Relaxed structures: Fm-3m NaI(110) on P63/mmc MoSe2(0001)

4 cells of NaI(110) on 12 of MoSe2(0001), with [001] along [11-20]; the film is strained by +3.8% and −4.7% in the plane and +1.5% along its normal. The learned potential PET-MAD placed the film on the substrate, for up to three pairs of terminations. DFT then relaxed up to 6 Å on each side of the interface, with the rest of the substrate held and the rest of the film rigid, and the same atoms of each slab alone.

The interface (32 I, 48 Mo, 32 Na and 96 Se atoms), relaxed in r2SCAN+rVV10:
208
Lattice="-6.6199 0 0 0 -17.1991 0 0 0 56" pbc="T T F"
Se -4.96 -16.244 6.872
Se -1.65 -16.244 6.872
Se -6.615 -13.377 6.872
Se -3.305 -13.377 6.872
Se -4.96 -10.511 6.872
Se -1.65 -10.511 6.872
Se -6.615 -7.644 6.872
Se -3.305 -7.644 6.872
Se -4.96 -4.778 6.872
Se -1.65 -4.778 6.872
Se -6.615 -1.911 6.872
Se -3.305 -1.911 6.872
Mo -6.617 -15.289 8.527
Mo -3.307 -15.289 8.527
Mo -4.962 -12.422 8.527
Mo -1.652 -12.422 8.527
Mo -6.617 -9.556 8.527
Mo -3.307 -9.556 8.527
Mo -4.962 -6.689 8.527
Mo -1.652 -6.689 8.527
Mo -6.617 -3.823 8.527
Mo -3.307 -3.823 8.527
Mo -4.962 -0.956 8.527
Mo -1.652 -0.956 8.527
Se -4.962 -16.245 10.176
Se -1.653 -16.245 10.176
Se -6.617 -13.379 10.176
Se -3.307 -13.379 10.176
Se -4.962 -10.512 10.176
Se -1.653 -10.512 10.176
Se -6.617 -7.646 10.176
Se -3.307 -7.646 10.176
Se -4.962 -4.779 10.176
Se -1.653 -4.779 10.176
Se -6.617 -1.913 10.176
Se -3.307 -1.913 10.176
Se -3.31 -15.288 13.461
Se 0 -15.288 13.461
Se -4.965 -12.422 13.461
Se -1.655 -12.422 13.461
Se -3.31 -9.555 13.461
Se 0 -9.555 13.461
Se -4.965 -6.689 13.461
Se -1.655 -6.689 13.461
Se -3.31 -3.822 13.461
Se 0 -3.822 13.461
Se -4.965 -0.956 13.461
Se -1.655 -0.956 13.461
Mo -4.965 -16.244 15.12
Mo -1.655 -16.244 15.12
Mo -3.31 -13.377 15.12
Mo 0 -13.377 15.12
Mo -4.965 -10.511 15.12
Mo -1.655 -10.511 15.12
Mo -3.31 -7.644 15.12
Mo 0 -7.644 15.12
Mo -4.965 -4.777 15.12
Mo -1.655 -4.777 15.12
Mo -3.31 -1.911 15.12
Mo 0 -1.911 15.12
Se -3.31 -15.288 16.779
Se 0 -15.288 16.779
Se -4.965 -12.422 16.779
Se -1.655 -12.422 16.779
Se -3.31 -9.555 16.779
Se 0 -9.555 16.779
Se -4.965 -6.689 16.779
Se -1.655 -6.689 16.779
Se -3.31 -3.822 16.779
Se 0 -3.822 16.779
Se -4.965 -0.956 16.779
Se -1.655 -0.956 16.779
Se -4.965 -16.244 20.024
Se -1.655 -16.244 20.024
Se -3.31 -13.377 20.024
Se 0 -13.377 20.024
Se -4.965 -10.511 20.024
Se -1.655 -10.511 20.024
Se -3.31 -7.644 20.024
Se 0 -7.644 20.024
Se -4.965 -4.777 20.024
Se -1.655 -4.777 20.024
Se -3.31 -1.911 20.024
Se 0 -1.911 20.024
Mo -3.31 -15.288 21.683
Mo 0 -15.288 21.683
Mo -4.965 -12.422 21.683
Mo -1.655 -12.422 21.683
Mo -3.31 -9.555 21.683
Mo 0 -9.555 21.683
Mo -4.965 -6.689 21.683
Mo -1.655 -6.689 21.683
Mo -3.31 -3.822 21.683
Mo 0 -3.822 21.683
Mo -4.965 -0.956 21.683
Mo -1.655 -0.956 21.683
Se -4.965 -16.244 23.342
Se -1.655 -16.244 23.342
Se -3.31 -13.377 23.342
Se 0 -13.377 23.342
Se -4.965 -10.511 23.342
Se -1.655 -10.511 23.342
Se -3.31 -7.644 23.342
Se 0 -7.644 23.342
Se -4.965 -4.777 23.342
Se -1.655 -4.777 23.342
Se -3.31 -1.911 23.342
Se 0 -1.911 23.342
Se -3.334 -15.279 26.587
Se -0.024 -15.278 26.579
Se -4.985 -12.409 26.592
Se -1.673 -12.406 26.598
Se -3.329 -9.558 26.603
Se -0.017 -9.549 26.599
Se -4.978 -6.678 26.579
Se -1.67 -6.68 26.587
Se -3.331 -3.807 26.599
Se -0.018 -3.81 26.592
Se -4.987 -0.95 26.599
Se -1.674 -0.959 26.602
Mo -4.993 -16.23 28.244
Mo -1.677 -16.238 28.235
Mo -3.331 -13.369 28.245
Mo -0.017 -13.368 28.247
Mo -3.326 -7.638 28.236
Mo -0.011 -7.63 28.244
Mo -4.987 -4.77 28.247
Mo -1.672 -4.77 28.245
Mo -4.989 -10.505 28.265
Mo -1.668 -10.5 28.261
Mo -3.335 -1.901 28.26
Mo -0.015 -1.906 28.264
Se -3.327 -15.282 29.902
Se -0.036 -15.28 29.881
Se -4.981 -12.427 29.908
Se -1.676 -12.418 29.917
Se -3.329 -9.544 29.919
Se -0.018 -9.528 29.911
Se -4.967 -6.681 29.883
Se -1.677 -6.682 29.901
Se -3.328 -3.818 29.916
Se -0.023 -3.828 29.908
Se -4.987 -0.93 29.911
Se -1.675 -0.944 29.918
I -5.619 -15.296 33.239
Na -2.31 -15.303 33.198
I -5.85 -10.998 33.187
Na -2.516 -10.996 33.162
I -6.066 -6.696 33.227
Na -2.752 -6.704 33.191
I -5.84 -2.393 33.189
Na -2.545 -2.396 33.163
Na -5.765 -13.137 35.414
I -2.457 -13.14 35.377
Na -5.927 -8.855 35.41
I -2.618 -8.857 35.379
Na -5.919 -4.539 35.41
I -2.612 -4.542 35.375
Na -5.769 -0.257 35.416
I -2.456 -0.259 35.382
I -5.815 -15.297 37.721
Na -2.498 -15.297 37.706
I -5.85 -10.996 37.72
Na -2.539 -10.999 37.712
I -5.879 -6.698 37.718
Na -2.563 -6.698 37.705
I -5.852 -2.399 37.721
Na -2.548 -2.401 37.712
Na -5.851 -13.148 40.006
I -2.541 -13.148 40.006
Na -5.851 -8.848 40.006
I -2.541 -8.848 40.006
Na -5.851 -4.549 40.006
I -2.541 -4.549 40.006
Na -5.851 -0.249 40.006
I -2.541 -0.249 40.006
I -5.851 -15.298 42.294
Na -2.541 -15.298 42.294
I -5.851 -10.998 42.294
Na -2.541 -10.998 42.294
I -5.851 -6.699 42.294
Na -2.541 -6.699 42.294
I -5.851 -2.399 42.294
Na -2.541 -2.399 42.294
Na -5.851 -13.148 44.583
I -2.541 -13.148 44.583
Na -5.851 -8.848 44.583
I -2.541 -8.848 44.583
Na -5.851 -4.549 44.583
I -2.541 -4.549 44.583
Na -5.851 -0.249 44.583
I -2.541 -0.249 44.583
I -5.852 -15.296 46.843
I -5.852 -10.996 46.843
I -5.852 -6.697 46.843
I -5.852 -2.397 46.843
Na -2.534 -15.299 46.959
Na -2.534 -10.999 46.959
Na -2.534 -6.699 46.959
Na -2.534 -2.4 46.959
Na -5.85 -13.145 48.967
Na -5.85 -8.845 48.967
Na -5.85 -4.546 48.967
Na -5.85 -0.246 48.967
I -2.54 -13.152 49.188
I -2.54 -8.852 49.188
I -2.54 -4.552 49.188
I -2.54 -0.253 49.188

The strained slab of Fm-3m NaI(110) alone (32 I and 32 Na atoms), relaxed in r2SCAN+rVV10:
64
Lattice="-6.6199 0 0 0 -17.1991 0 0 0 30.24" pbc="T T F"
I -5.967 -15.306 7.086
I -5.71 -11.006 7.089
I -5.97 -6.715 7.088
I -5.773 -2.413 7.083
Na -2.776 -15.29 7.335
Na -2.292 -10.995 7.342
Na -2.798 -6.699 7.339
Na -2.492 -2.399 7.327
Na -5.854 -13.156 9.314
Na -5.844 -8.854 9.317
Na -5.874 -4.557 9.305
Na -5.869 -0.252 9.306
I -2.535 -13.148 9.462
I -2.535 -8.848 9.462
I -2.556 -4.55 9.456
I -2.555 -0.246 9.453
I -5.849 -15.298 11.684
Na -2.535 -15.299 11.736
I -5.866 -10.997 11.685
Na -2.57 -10.997 11.739
I -5.849 -6.698 11.688
Na -2.536 -6.7 11.739
I -5.871 -2.396 11.687
Na -2.572 -2.397 11.733
Na -5.858 -13.149 13.975
I -2.548 -13.149 13.975
Na -5.858 -8.849 13.975
I -2.548 -8.849 13.975
Na -5.858 -4.549 13.975
I -2.548 -4.549 13.975
Na -5.858 -0.249 13.975
I -2.548 -0.249 13.975
I -5.858 -15.298 16.264
Na -2.548 -15.298 16.264
I -5.858 -10.999 16.264
Na -2.548 -10.999 16.264
I -5.858 -6.699 16.264
Na -2.548 -6.699 16.264
I -5.858 -2.399 16.264
Na -2.548 -2.399 16.264
Na -5.858 -13.149 18.553
I -2.548 -13.149 18.553
Na -5.858 -8.849 18.553
I -2.548 -8.849 18.553
Na -5.858 -4.549 18.553
I -2.548 -4.549 18.553
Na -5.858 -0.249 18.553
I -2.548 -0.249 18.553
I -5.859 -15.296 20.812
I -5.859 -10.997 20.812
I -5.859 -6.697 20.812
I -5.859 -2.397 20.812
Na -2.541 -15.299 20.929
Na -2.541 -10.999 20.929
Na -2.541 -6.7 20.929
Na -2.541 -2.4 20.929
Na -5.857 -13.146 22.936
Na -5.857 -8.846 22.936
Na -5.857 -4.546 22.936
Na -5.857 -0.246 22.936
I -2.546 -13.152 23.157
I -2.546 -8.852 23.157
I -2.546 -4.553 23.157
I -2.546 -0.253 23.157
